Relaxed point defects in Mg2Si5N8 (P21)

Each is one defect in a periodic cell, named by the atoms that it adds and removes. Nearby atoms may have rearranged, and its site needn't be the most stable one. Unless it was free, the lattice is the bulk crystal's, which may come from another functional.

One N vacancy (Mg16N63Si40, charge +3), loosely relaxed in r2SCAN:
119
Lattice="-6.5922 -9.3127 -0.1521 6.5922 -9.3127 0.1521 -6.5315 0 11.0611" pbc="T T T"
N 0.658 -17.29 0.031
N -3.218 -13.82 -0.033
N -0.662 -3.327 -0.016
N 3.374 -13.828 0.11
N 0.649 -8.005 0.055
Si 2.328 -7.705 0.065
N -1.077 -15.476 0.83
N -1.047 -6.152 0.928
Mg 0.041 -10.775 0.966
Mg -0.009 -1.546 0.978
Si -2.646 -14.893 1.204
Si -2.628 -5.594 1.165
Mg 0.079 -13.819 1.297
N -3.793 -6.837 1.328
Si -0.38 -16.992 1.365
N -2.733 -11.439 1.371
Si -2.786 -9.698 1.449
Si -0.35 -7.686 1.419
N 3.81 -11.437 1.496
N 2.815 -6.849 1.475
Si 3.809 -9.697 1.574
Mg 0.161 -4.516 1.721
N -1.19 -9.174 1.822
N 5.418 -9.183 1.907
N -2.618 -13.96 2.718
Si -2.098 -12.304 2.7
N -0.297 -12.281 2.663
N -3.951 -9.265 2.734
Si -4.472 -7.581 2.7
N -6.169 -7.361 2.742
N -2.663 -4.609 2.695
Si -2.134 -2.875 2.73
N -0.439 -2.748 2.732
N 2.681 -9.266 2.873
Si 2.176 -7.58 2.877
N 0.48 -7.379 2.902
Mg -6.607 -9.329 3.582
N -5.347 -13.831 3.694
Mg -0.191 -9.007 3.939
Si -3.753 -14.366 4.013
N -3.748 -16.101 4.11
Si -6.177 -12.353 4.061
N -2.614 -11.461 4.114
N -3.85 -6.798 4.122
Si -3.216 -5.284 4.11
N -2.851 -2.198 4.129
Si 0.172 -11.986 4.239
Si -3.871 -10.237 4.223
Si 2.667 -10.171 4.366
N -5.423 -10.866 4.549
Mg -6.99 -6.511 4.466
Mg 0.14 -6.163 4.614
N 1.025 -10.653 4.712
N -7.224 -12.61 5.407
Si -4.22 -16.99 5.522
N -3.116 -13.85 5.545
N -0.54 -12.726 5.537
Si -2.258 -12.374 5.541
N -3.344 -9.167 5.493
N -5.957 -8.039 5.489
N 0.695 -7.93 5.632
Si -4.293 -7.725 5.553
N -3.124 -4.536 5.58
Si -2.292 -2.984 5.554
N 3.228 -9.176 5.664
N -7.645 -6.202 6.416
Mg -6.522 -10.845 6.477
N -1.036 -6.161 6.507
Mg 0.088 -10.845 6.766
N -3.777 -16.141 6.939
Si -2.622 -14.892 6.864
N -2.668 -11.448 6.92
Si -9.367 -9.713 6.909
Si -6.944 -7.74 6.899
N -3.794 -6.83 6.935
Si -2.597 -5.604 6.91
Si -2.722 -9.709 7.033
Si -0.32 -7.691 7.001
N -2.797 -2.141 6.954
Mg -6.452 -13.858 7.225
N -7.766 -9.221 7.256
Mg -6.394 -4.664 7.312
N -1.124 -9.193 7.353
N -7.02 -12.091 8.14
Si -8.72 -12.245 8.183
N -10.511 -9.275 8.185
Si -4.406 -16.899 8.337
N -6.104 -16.74 8.343
N -2.662 -13.925 8.329
Si -2.099 -12.264 8.333
N -0.399 -12.16 8.31
N -3.857 -9.282 8.317
Si -4.393 -7.606 8.349
N -6.092 -7.454 8.365
N -2.626 -4.628 8.352
Mg -6.692 -9.212 9.312
N -5.36 -4.56 9.333
N -5.391 -13.851 9.365
Mg -0.085 -9.186 9.476
Si -3.775 -14.362 9.631
Si -6.187 -12.319 9.629
N -9.383 -11.496 9.568
N -10.349 -6.786 9.565
Si -3.759 -5.062 9.648
N -2.734 -11.497 9.722
Si -10.524 -10.228 9.678
N -3.755 -6.797 9.726
Si -6.179 -3.058 9.673
Si -3.886 -10.23 9.813
Mg -6.573 -15.571 9.975
N -5.471 -10.803 10.107
Mg -6.526 -6.237 10.068
N -5.511 -1.502 10.134
N -7.225 -12.536 10.986
Si -8.902 -12.318 10.986
N -9.935 -9.195 10.965
Si -10.794 -7.695 10.961
Si -2.271 -12.34 11.147
N -3.328 -9.189 11.096

One N vacancy (Mg16N63Si40, charge -3), loosely relaxed in r2SCAN:
119
Lattice="-6.5922 -9.3127 -0.1521 6.5922 -9.3127 0.1521 -6.5315 0 11.0611" pbc="T T T"
N 0.66 -7.955 0.026
N -0.735 -3.313 0.031
N 3.299 -13.842 0.18
Si 4.175 -12.328 0.267
N -1.158 -6.236 0.73
N -0.993 -15.434 0.911
Mg 0.041 -10.842 1.016
Mg -0.099 -1.558 1.05
Si -2.59 -14.866 1.21
Si -2.679 -5.663 1.243
N -2.732 -11.452 1.331
N -3.857 -6.915 1.329
Si -0.374 -17.021 1.35
Si -2.768 -9.721 1.43
Si -0.393 -7.657 1.352
N 2.826 -6.793 1.435
Si 3.714 -9.669 1.566
N 5.322 -9.135 1.647
Mg 0.224 -13.838 1.732
N 3.807 -11.386 1.669
N -1.163 -9.186 1.719
Mg -0.402 -4.464 1.96
N -2.601 -13.928 2.709
Si -2.081 -12.253 2.716
N -0.385 -12.109 2.691
N -3.871 -9.325 2.748
Si -4.474 -7.674 2.737
N -6.181 -7.593 2.743
N 2.478 -9.156 2.766
Si 2.088 -7.473 2.823
N -2.429 -4.94 2.754
N -0.395 -2.579 2.833
N 0.386 -7.282 2.855
Si -2.082 -2.091 3.342
N -5.32 -13.814 3.644
N -5.279 -4.525 3.635
Mg -6.874 -9.395 3.737
Mg 0.004 -9.129 3.823
Si -3.648 -5.085 3.949
Si -3.749 -14.347 3.997
N -3.793 -16.078 4.074
Si -6.1 -12.338 4.094
N -2.685 -11.499 4.134
N -3.896 -6.831 4.12
Si 0.466 -12.351 4.186
Si 2.696 -10.214 4.221
Si -3.873 -10.255 4.256
Mg -6.426 -6.282 4.417
Mg -0.064 -6.056 4.603
N -5.387 -10.864 4.675
N 1.085 -10.791 4.671
Si -2.115 -3.104 5.382
Si -4.245 -16.998 5.469
N -3.106 -13.849 5.549
N -7.03 -12.834 5.476
N -3.296 -9.179 5.506
N -5.9 -8.036 5.54
Si -4.238 -7.728 5.532
N -3.091 -4.571 5.519
N -0.546 -12.659 5.581
Si -2.227 -12.363 5.552
N 3.154 -9.191 5.626
N 0.661 -7.908 5.593
Mg -6.656 -10.886 6.418
N -7.581 -6.162 6.393
Mg 0.067 -10.872 6.611
N -1.044 -6.185 6.589
Si -2.579 -14.902 6.834
Si -9.362 -9.739 6.813
Si -2.614 -5.579 6.828
N -2.671 -2.158 6.838
N -3.737 -16.168 6.91
Si -6.921 -7.717 6.87
N -3.768 -6.846 6.931
N -2.692 -11.461 6.967
Si -2.713 -9.722 7.044
Si -0.317 -7.698 6.996
Mg -6.398 -13.874 7.206
Mg -6.433 -4.534 7.217
N -7.795 -9.17 7.258
N -1.11 -9.208 7.38
Si -8.722 -12.257 8.117
N -7.025 -12.118 8.157
N -10.499 -9.319 8.16
Si -4.373 -16.926 8.312
N -6.067 -16.753 8.332
N -2.622 -13.949 8.346
N -3.849 -9.284 8.321
Si -4.387 -7.604 8.327
N -2.681 -4.608 8.3
Si -2.12 -12.259 8.395
N -0.423 -12.108 8.369
N -6.085 -7.456 8.364
N -5.345 -13.843 9.29
Mg -6.709 -9.188 9.31
N -5.372 -4.535 9.361
N -9.349 -11.512 9.543
Mg -0.061 -9.193 9.489
Si -6.185 -12.346 9.636
N -10.339 -6.8 9.555
Si -3.754 -5.043 9.626
Si -3.748 -14.365 9.654
Si -10.514 -10.262 9.666
N -3.745 -6.781 9.696
Si -6.225 -3.057 9.738
N -2.806 -11.54 9.8
Si -3.924 -10.235 9.813
Mg -6.501 -15.523 10.027
Mg -6.531 -6.207 10.05
N -5.516 -10.794 10.088
N -5.5 -1.523 10.174
N -9.937 -9.216 10.943
Si -10.803 -7.722 10.95
N -5.879 -17.284 11.041
N -9.663 -13.84 10.977
N -7.161 -12.608 11.023
Si -8.834 -12.339 10.972
N -3.407 -9.183 11.063
Si -4.206 -7.672 11.105

One N vacancy (Mg16N63Si40, charge +1), loosely relaxed in r2SCAN:
119
Lattice="-6.5922 -9.3127 -0.1521 6.5922 -9.3127 0.1521 -6.5315 0 11.0611" pbc="T T T"
N -3.402 -9.186 -0.078
Si -4.269 -7.685 -0.086
N 0.652 -17.289 0.02
N -3.229 -13.815 -0.035
N 0.634 -7.952 0.049
N -3.215 -4.514 -0.041
Si 2.316 -7.688 0.066
N -1.101 -15.492 0.813
Mg 0.029 -10.862 1.015
N -1.081 -6.142 0.976
Mg -0.039 -1.567 0.994
Si -2.656 -14.884 1.214
Mg 0.081 -13.861 1.333
N -3.83 -6.811 1.333
Si -2.669 -5.553 1.251
Si -0.39 -17.001 1.357
N -2.688 -11.434 1.386
Si -0.361 -7.679 1.432
N 3.827 -11.43 1.487
Si -2.771 -9.692 1.464
N 2.799 -6.84 1.484
Si 3.801 -9.7 1.583
Mg 0.151 -4.541 1.74
N -1.161 -9.194 1.798
N 5.412 -9.191 1.898
N -2.627 -13.946 2.717
Si -2.017 -12.296 2.73
N -0.26 -12.345 2.679
Si -4.486 -7.525 2.736
N -6.198 -7.362 2.729
N -2.773 -4.568 2.723
Si -2.154 -2.917 2.731
N -0.448 -2.8 2.721
N -3.913 -9.216 2.756
N 2.685 -9.269 2.891
Si 2.174 -7.584 2.889
N 0.478 -7.417 2.914
Mg -6.634 -9.265 3.632
N -5.36 -13.854 3.712
Mg -0.102 -9.162 3.895
Si -3.753 -14.365 4.018
N -3.747 -16.1 4.113
Si -6.183 -12.363 4.057
N -2.601 -11.45 4.116
N -3.991 -6.65 4.142
Si -3.87 -4.893 4.078
N -2.78 -2.167 4.137
Si 0.564 -12.423 4.222
Si -3.861 -10.23 4.22
Si 2.667 -10.207 4.389
N -5.43 -10.855 4.512
Mg -6.813 -6.387 4.497
Mg 0.039 -6.193 4.592
N 1.078 -10.81 4.685
N -7.207 -12.601 5.425
Si -4.223 -16.99 5.519
N -3.102 -13.841 5.542
N -0.503 -12.809 5.53
Si -2.185 -12.382 5.514
N -3.356 -9.138 5.485
N -5.96 -8.054 5.505
Si -4.294 -7.669 5.524
N 0.695 -7.956 5.62
N -3.161 -4.492 5.597
Si -2.288 -3.003 5.562
N 3.225 -9.175 5.676
N -7.633 -6.205 6.43
Mg -6.537 -10.836 6.47
N -1.034 -6.16 6.513
Mg 0.049 -10.904 6.625
Si -2.61 -5.573 6.844
N -3.776 -16.133 6.938
Si -2.608 -14.886 6.855
N -2.633 -11.442 6.896
Si -9.365 -9.709 6.917
Si -6.94 -7.741 6.904
N -3.794 -6.819 6.935
Si -2.719 -9.699 7.014
Si -0.319 -7.69 6.986
N -2.768 -2.125 6.965
Mg -6.463 -13.848 7.196
N -7.769 -9.212 7.276
N -1.119 -9.194 7.332
Mg -6.387 -4.612 7.251
N -7.006 -12.084 8.147
Si -8.708 -12.241 8.189
N -10.5 -9.269 8.203
Si -4.399 -16.894 8.339
N -6.097 -16.752 8.334
N -2.646 -13.916 8.328
Si -2.088 -12.249 8.323
N -0.387 -12.124 8.307
N -3.85 -9.284 8.317
Si -4.385 -7.601 8.341
N -2.608 -4.624 8.345
N -6.085 -7.462 8.373
N -5.376 -13.856 9.343
Mg -6.689 -9.202 9.341
N -5.351 -4.555 9.312
Mg -0.05 -9.229 9.413
Si -3.761 -14.361 9.633
Si -6.181 -12.332 9.632
N -9.362 -11.486 9.582
N -10.345 -6.785 9.569
Si -3.746 -5.059 9.631
N -2.733 -11.49 9.716
Si -10.51 -10.221 9.695
N -3.744 -6.795 9.723
Si -6.168 -3.055 9.663
Si -3.89 -10.227 9.817
Mg -6.581 -15.577 9.964
N -5.473 -10.809 10.127
Mg -6.551 -6.21 10.064
N -5.493 -1.51 10.153
N -7.22 -12.584 10.977
Si -8.893 -12.322 11
N -7.194 -3.337 11.021
Si -2.274 -12.343 11.142
N -3.355 -9.183 11.108

One N vacancy (Mg16N63Si40, charge -1), loosely relaxed in r2SCAN:
119
Lattice="-6.5922 -9.3127 -0.1521 6.5922 -9.3127 0.1521 -6.5315 0 11.0611" pbc="T T T"
N 0.652 -17.297 0.03
N -0.64 -12.612 -0.007
N -0.68 -3.273 0.034
N 3.367 -13.823 0.107
N 0.624 -7.913 0.051
Si 4.218 -12.314 0.158
N -1.033 -15.455 0.901
N -1.111 -6.109 0.944
Mg 0.022 -10.84 1.025
Mg -0.113 -1.512 1.065
Si -2.616 -14.868 1.204
N -2.752 -11.437 1.33
N -3.812 -6.837 1.324
Si -2.692 -5.521 1.264
Si -0.378 -17.002 1.39
Si -2.779 -9.706 1.42
Si -0.404 -7.636 1.416
N 3.769 -11.411 1.544
N 2.798 -6.792 1.45
Si 3.726 -9.685 1.564
N -1.184 -9.167 1.739
Mg 0.119 -13.847 1.762
N 5.322 -9.133 1.874
Mg -0.101 -4.413 1.862
N -2.604 -13.926 2.703
Si -2.113 -12.236 2.717
N -0.412 -12.076 2.726
N -3.916 -9.296 2.72
Si -4.441 -7.614 2.719
N -6.142 -7.485 2.743
N -2.72 -4.536 2.747
N 2.511 -9.193 2.773
Si 2.104 -7.507 2.835
N 0.409 -7.348 2.912
N -0.567 -2.564 2.891
Si -2.332 -2.703 3.074
N -5.349 -13.771 3.571
Mg -6.713 -9.277 3.678
N -5.399 -4.577 3.747
Mg 0.045 -9.201 3.836
Si -3.77 -14.331 3.975
Si -3.775 -5.082 4.038
N -3.816 -16.068 4.08
Si -6.172 -12.322 4.096
N -2.779 -11.511 4.117
N -3.786 -6.819 4.093
Si 0.412 -12.367 4.225
Si 2.738 -10.287 4.171
Si -3.917 -10.232 4.232
Mg -6.546 -6.251 4.437
N -5.479 -10.802 4.61
Mg 0.063 -6.161 4.631
N 1.183 -10.877 4.689
Si -2.133 -3.201 5.43
Si -4.169 -17.061 5.455
N -3.159 -13.845 5.536
N -7.026 -12.789 5.519
Si -2.299 -12.341 5.548
N -3.328 -9.188 5.492
N 3.336 -9.236 5.522
N -5.887 -7.98 5.489
Si -4.214 -7.709 5.51
N -0.62 -12.593 5.594
N 0.741 -8.033 5.636
N -3.125 -4.626 5.576
N -7.593 -6.157 6.363
Mg -6.534 -10.92 6.519
Mg 0.084 -10.87 6.63
N -0.989 -6.212 6.552
Si -2.59 -14.901 6.808
Si -9.301 -9.772 6.798
Si -6.907 -7.706 6.846
N -2.645 -2.189 6.841
N -3.694 -16.214 6.891
N -3.736 -6.882 6.938
Si -2.574 -5.63 6.854
N -2.763 -11.454 6.959
Si -2.739 -9.715 7.038
Si -0.285 -7.74 6.996
N -7.726 -9.205 7.196
Mg -6.449 -4.543 7.227
Mg -6.392 -13.889 7.259
N -1.128 -9.219 7.372
Si -8.696 -12.272 8.135
N -10.449 -9.329 8.118
N -7.002 -12.118 8.193
Si -4.348 -16.945 8.297
N -6.046 -16.781 8.336
N -2.631 -13.947 8.311
Si -2.126 -12.252 8.348
N -3.88 -9.284 8.321
Si -4.398 -7.602 8.332
N -2.622 -4.642 8.32
N -0.427 -12.103 8.352
N -6.098 -7.435 8.354
N -5.35 -13.857 9.315
Mg -6.69 -9.182 9.318
N -5.36 -4.519 9.338
N -9.348 -11.517 9.543
Mg -0.065 -9.207 9.464
N -10.333 -6.804 9.543
Si -3.742 -14.373 9.624
Si -10.493 -10.248 9.646
Si -3.748 -5.044 9.621
Si -6.176 -12.352 9.678
N -2.773 -11.507 9.749
N -3.766 -6.779 9.703
Si -6.196 -3.03 9.706
Si -3.915 -10.226 9.817
Mg -6.504 -15.544 10.037
N -5.499 -10.796 10.128
Mg -6.539 -6.177 10.076
N -5.489 -1.49 10.143
N -9.925 -9.191 10.928
N -9.691 -13.832 10.986
Si -8.846 -12.337 10.979
Si -10.793 -7.695 10.958
N -3.373 -9.159 11.069
Si -4.225 -7.662 11.112

One N vacancy (Mg16N63Si40, charge +2, atomic moments summing to 0.4 μB), loosely relaxed in r2SCAN:
119
Lattice="-6.5922 -9.3127 -0.1521 6.5922 -9.3127 0.1521 -6.5315 0 11.0611" pbc="T T T"
Si -4.265 -7.691 -0.094
N 0.655 -17.289 0.027
N -3.222 -13.819 -0.034
N -3.212 -4.516 -0.044
N 0.642 -7.983 0.052
Si 2.322 -7.696 0.065
N -1.088 -15.484 0.826
N -1.058 -6.147 0.949
Mg 0.034 -10.811 0.985
Mg -0.018 -1.552 0.986
Si -2.653 -14.89 1.21
Si -2.644 -5.575 1.205
Mg 0.076 -13.837 1.324
N -3.805 -6.828 1.329
Si -0.381 -16.995 1.366
N -2.719 -11.438 1.376
Si -0.357 -7.686 1.425
N 3.818 -11.431 1.49
Si -2.782 -9.697 1.454
N 2.804 -6.845 1.48
Si 3.806 -9.697 1.579
Mg 0.156 -4.525 1.729
N -1.18 -9.186 1.808
N 5.416 -9.184 1.905
N -2.627 -13.954 2.718
Si -2.072 -12.298 2.717
N -0.295 -12.298 2.667
N -3.936 -9.249 2.745
Si -4.471 -7.562 2.715
N -6.175 -7.36 2.737
N -2.703 -4.588 2.703
Si -2.141 -2.894 2.727
N -0.442 -2.77 2.725
N 2.683 -9.268 2.883
Si 2.172 -7.583 2.884
N 0.476 -7.405 2.909
Mg -6.627 -9.292 3.609
N -5.359 -13.846 3.7
Mg -0.15 -9.094 3.914
Si -3.759 -14.369 4.015
N -3.751 -16.102 4.111
Si -6.182 -12.36 4.059
N -2.627 -11.462 4.115
N -3.889 -6.744 4.128
Si -3.596 -5.076 4.081
N -2.813 -2.186 4.132
Si 0.376 -12.21 4.229
Si -3.875 -10.237 4.224
Si 2.674 -10.189 4.379
N -5.437 -10.858 4.537
Mg -6.886 -6.438 4.483
Mg 0.067 -6.18 4.6
N 1.057 -10.731 4.705
N -7.215 -12.609 5.417
Si -4.224 -16.99 5.52
N -3.115 -13.846 5.543
N -0.532 -12.759 5.538
Si -2.235 -12.376 5.527
N -3.35 -9.158 5.489
N -5.951 -8.036 5.496
Si -4.284 -7.699 5.54
N 0.692 -7.951 5.625
N -3.132 -4.513 5.598
Si -2.287 -2.993 5.56
N 3.23 -9.173 5.669
N -7.638 -6.198 6.421
Mg -6.531 -10.845 6.474
N -1.026 -6.158 6.52
Mg 0.056 -10.872 6.693
N -3.777 -16.137 6.938
Si -2.616 -14.888 6.858
N -2.651 -11.443 6.91
Si -9.361 -9.709 6.912
Si -6.939 -7.736 6.897
N -3.787 -6.827 6.937
Si -2.596 -5.592 6.879
Si -2.722 -9.703 7.025
Si -0.317 -7.692 6.996
N -2.778 -2.13 6.96
Mg -6.452 -13.855 7.213
N -7.76 -9.215 7.26
N -1.123 -9.192 7.347
Mg -6.393 -4.634 7.284
N -7.011 -12.088 8.146
Si -8.712 -12.243 8.186
N -10.499 -9.271 8.193
Si -4.399 -16.898 8.338
N -6.098 -16.75 8.341
N -2.655 -13.921 8.327
Si -2.094 -12.258 8.329
N -0.394 -12.14 8.309
N -3.855 -9.283 8.318
Si -4.389 -7.603 8.345
N -2.614 -4.626 8.349
N -6.088 -7.455 8.367
Mg -6.687 -9.207 9.32
N -5.354 -4.555 9.323
N -5.383 -13.855 9.353
Mg -0.069 -9.206 9.448
Si -3.767 -14.362 9.631
Si -6.182 -12.327 9.633
N -9.372 -11.492 9.575
N -10.346 -6.785 9.567
Si -3.752 -5.059 9.639
N -2.734 -11.493 9.719
Si -10.515 -10.224 9.683
N -3.752 -6.795 9.724
Si -6.174 -3.054 9.668
Si -3.887 -10.228 9.816
Mg -6.572 -15.573 9.973
N -5.471 -10.806 10.117
Mg -6.533 -6.224 10.065
N -5.501 -1.504 10.141
N -7.221 -12.559 10.985
Si -8.897 -12.321 10.993
N -9.934 -9.191 10.972
N -7.192 -3.329 11.035
Si -2.271 -12.34 11.145
N -3.339 -9.185 11.102

One N vacancy (Mg16N63Si40, charge -2, atomic moments summing to 0.3 μB), loosely relaxed in r2SCAN:
119
Lattice="-6.5922 -9.3127 -0.1521 6.5922 -9.3127 0.1521 -6.5315 0 11.0611" pbc="T T T"
N -3.137 -13.837 -0.072
Si -4.27 -7.7 -0.096
N 0.645 -7.913 0.045
N -0.708 -3.296 0.023
N 3.336 -13.835 0.118
Si 4.192 -12.326 0.173
N -1.008 -15.451 0.929
N -1.137 -6.154 0.881
Mg 0.037 -10.848 1.018
Mg -0.112 -1.546 1.035
Si -2.599 -14.867 1.215
N -2.732 -11.441 1.332
N -3.845 -6.852 1.337
Si -2.701 -5.56 1.255
Si -0.375 -17.025 1.384
Si -2.763 -9.71 1.425
Si -0.395 -7.646 1.394
N 2.817 -6.793 1.45
N 3.745 -11.421 1.558
Si 3.714 -9.694 1.562
N -1.159 -9.181 1.718
Mg 0.171 -13.846 1.764
N 5.322 -9.159 1.779
Mg -0.22 -4.442 1.907
N -2.605 -13.92 2.708
Si -2.09 -12.237 2.721
N -0.388 -12.083 2.719
N -3.876 -9.304 2.728
Si -4.457 -7.649 2.737
N -2.622 -4.61 2.734
N 2.516 -9.175 2.779
N -6.162 -7.589 2.761
Si 2.105 -7.493 2.835
N 0.405 -7.326 2.892
N -0.542 -2.557 2.87
Si -2.329 -2.625 3.121
N -5.354 -13.782 3.582
Mg -6.908 -9.479 3.586
N -5.367 -4.581 3.712
Mg 0.088 -9.2 3.823
Si -3.771 -14.324 3.981
Si -3.73 -5.076 4.014
N -3.826 -16.058 4.087
Si -6.163 -12.324 4.092
N -2.735 -11.499 4.121
N -3.807 -6.821 4.101
Si 0.454 -12.363 4.215
Si 2.804 -10.258 4.195
Si -3.899 -10.235 4.233
Mg -6.515 -6.315 4.43
N -5.442 -10.827 4.599
Mg 0.035 -6.141 4.629
N 1.214 -10.867 4.683
Si -2.135 -3.141 5.413
Si -4.214 -17.028 5.472
N -3.139 -13.837 5.536
N -7.035 -12.794 5.504
Si -2.265 -12.341 5.545
N -3.313 -9.186 5.496
Si -4.206 -7.708 5.528
N -0.584 -12.599 5.589
N 3.249 -9.196 5.588
N -5.864 -7.976 5.553
N 0.697 -7.995 5.622
N -3.112 -4.6 5.567
Mg -6.617 -10.868 6.438
N -7.598 -6.155 6.375
Mg 0.105 -10.861 6.62
N -0.993 -6.19 6.567
Si -2.594 -14.897 6.815
Si -9.325 -9.745 6.813
N -3.734 -16.178 6.906
Si -6.907 -7.698 6.87
N -3.71 -6.874 6.948
Si -2.574 -5.602 6.852
N -2.672 -2.167 6.852
N -2.734 -11.454 6.957
Si -2.731 -9.716 7.039
Si -0.301 -7.722 7.004
Mg -6.389 -13.859 7.232
Mg -6.44 -4.537 7.205
N -7.76 -9.17 7.253
N -1.123 -9.215 7.383
Si -8.706 -12.256 8.131
N -10.475 -9.32 8.145
N -7.012 -12.094 8.174
Si -4.366 -16.934 8.31
N -6.062 -16.773 8.344
N -2.631 -13.943 8.321
N -3.872 -9.282 8.321
Si -4.386 -7.596 8.333
N -2.632 -4.623 8.321
Si -2.12 -12.253 8.356
N -0.421 -12.109 8.354
N -6.085 -7.42 8.371
N -5.354 -13.847 9.292
Mg -6.697 -9.178 9.305
N -5.354 -4.523 9.355
Mg -0.066 -9.202 9.474
Si -3.753 -14.371 9.622
N -9.347 -11.511 9.552
N -10.342 -6.801 9.553
Si -3.74 -5.042 9.63
Si -6.18 -12.342 9.653
Si -10.501 -10.249 9.663
N -3.743 -6.778 9.705
Si -6.203 -3.043 9.713
N -2.785 -11.516 9.755
Si -3.92 -10.226 9.811
Mg -6.509 -15.532 10.038
N -5.506 -10.791 10.115
Mg -6.535 -6.179 10.077
N -5.494 -1.506 10.161
N -9.931 -9.194 10.942
N -7.159 -12.615 11.039
Si -8.833 -12.338 10.98
N -5.883 -17.293 11.075
N -3.389 -9.169 11.066
Si -4.211 -7.661 11.112

One Mg vacancy (Mg15N64Si40, charge -2), relaxed in r2SCAN:
119
Lattice="-6.5922 -9.3127 -0.1521 6.5922 -9.3127 0.1521 -6.5315 0 11.0611" pbc="T T T"
N -3.156 -13.854 -0.051
Si -4.317 -7.696 -0.1
N 0.601 -17.279 0.016
N 3.315 -13.82 0.107
N -1.126 -6.167 0.823
N -1.009 -15.445 0.973
Mg -0.037 -1.691 1.004
Mg 0.004 -10.837 1.093
Si -2.673 -5.578 1.19
Si -2.605 -14.885 1.255
N -2.776 -11.442 1.345
Si -0.362 -7.674 1.323
N -3.832 -6.841 1.315
Si -0.362 -17.025 1.415
Si -2.772 -9.698 1.368
N -1.18 -9.164 1.374
N 3.847 -11.451 1.485
N 2.906 -6.885 1.494
Si 3.79 -9.711 1.597
Mg 0.152 -13.836 1.778
N 5.402 -9.214 1.924
Mg 0.13 -4.955 2.112
N -2.676 -13.925 2.736
Si -2.138 -12.238 2.74
N -0.436 -12.096 2.735
N -3.83 -9.265 2.728
Si -4.411 -7.614 2.728
N -2.674 -4.643 2.702
Si -2.106 -2.973 2.704
N -0.399 -2.951 2.676
N -6.114 -7.5 2.759
N 0.459 -7.171 2.756
N 2.626 -9.292 2.869
Si 2.115 -7.596 2.865
Mg -6.76 -9.221 3.705
N -5.408 -4.58 3.698
N -5.384 -13.885 3.854
Si -3.793 -5.064 4.009
N -3.797 -16.122 4.105
Si -3.775 -14.387 4.058
Si -6.203 -12.375 4.074
N -2.837 -11.536 4.129
N -3.796 -6.798 4.116
N -2.67 -2.142 4.087
Si 0.407 -12.355 4.234
Si -3.933 -10.23 4.205
Si 2.659 -10.254 4.371
Mg -6.551 -6.24 4.435
N -5.539 -10.797 4.477
Mg 0.044 -6.419 4.642
N 1.261 -11.024 4.839
N -3.305 -18.498 5.469
Si -4.187 -17.019 5.531
N -7.211 -12.588 5.458
Si -2.321 -12.35 5.544
N -3.416 -9.201 5.514
N -5.923 -7.985 5.505
Si -4.247 -7.699 5.521
N -3.151 -4.515 5.532
Si -2.293 -3.005 5.529
N -3.146 -13.866 5.588
N -0.659 -12.623 5.561
N 0.767 -7.98 5.766
N -7.568 -6.127 6.387
Mg -6.569 -10.813 6.486
Mg 0.035 -10.748 6.495
N -1.024 -6.17 6.518
Si -2.595 -5.568 6.813
Si -2.564 -14.89 6.861
N -2.778 -11.441 6.944
Si -9.35 -9.694 6.884
Si -6.913 -7.679 6.885
N -3.764 -6.827 6.924
N -2.74 -2.115 6.944
N -3.667 -16.19 6.96
Si -2.771 -9.703 7.04
Si -0.319 -7.695 7.032
Mg -6.405 -4.453 7.105
Mg -6.463 -13.824 7.18
N -7.763 -9.155 7.24
N -1.181 -9.168 7.391
Si -8.697 -12.224 8.174
N -7.003 -12.054 8.177
N -10.504 -9.286 8.171
Si -4.402 -16.905 8.329
N -2.616 -13.93 8.345
Si -2.111 -12.237 8.32
N -0.416 -12.065 8.262
N -3.896 -9.263 8.337
Si -4.389 -7.574 8.339
N -2.591 -4.604 8.304
N -6.101 -16.726 8.378
N -6.086 -7.416 8.377
N -5.367 -13.821 9.281
N -5.308 -4.497 9.261
Mg -0.101 -9.189 9.469
Mg -6.665 -9.106 9.478
Si -3.775 -14.357 9.614
N -9.371 -11.509 9.581
N -10.378 -6.78 9.571
Si -3.714 -5.031 9.61
Si -6.199 -3.034 9.61
Si -6.18 -12.317 9.671
N -2.795 -11.5 9.705
Si -10.54 -10.245 9.661
N -3.68 -6.77 9.691
Si -3.915 -10.213 9.825
Mg -6.529 -6.098 10.046
Mg -6.54 -15.496 10.059
N -5.525 -1.509 10.125
N -5.489 -10.783 10.172
N -10.042 -9.205 10.939
N -7.251 -3.346 10.915
N -7.179 -12.614 11.039
Si -8.856 -12.34 11.005
Si -2.305 -12.351 11.117
N -3.313 -9.183 11.097
N -5.797 -7.852 11.064
Si -4.13 -7.655 11.111
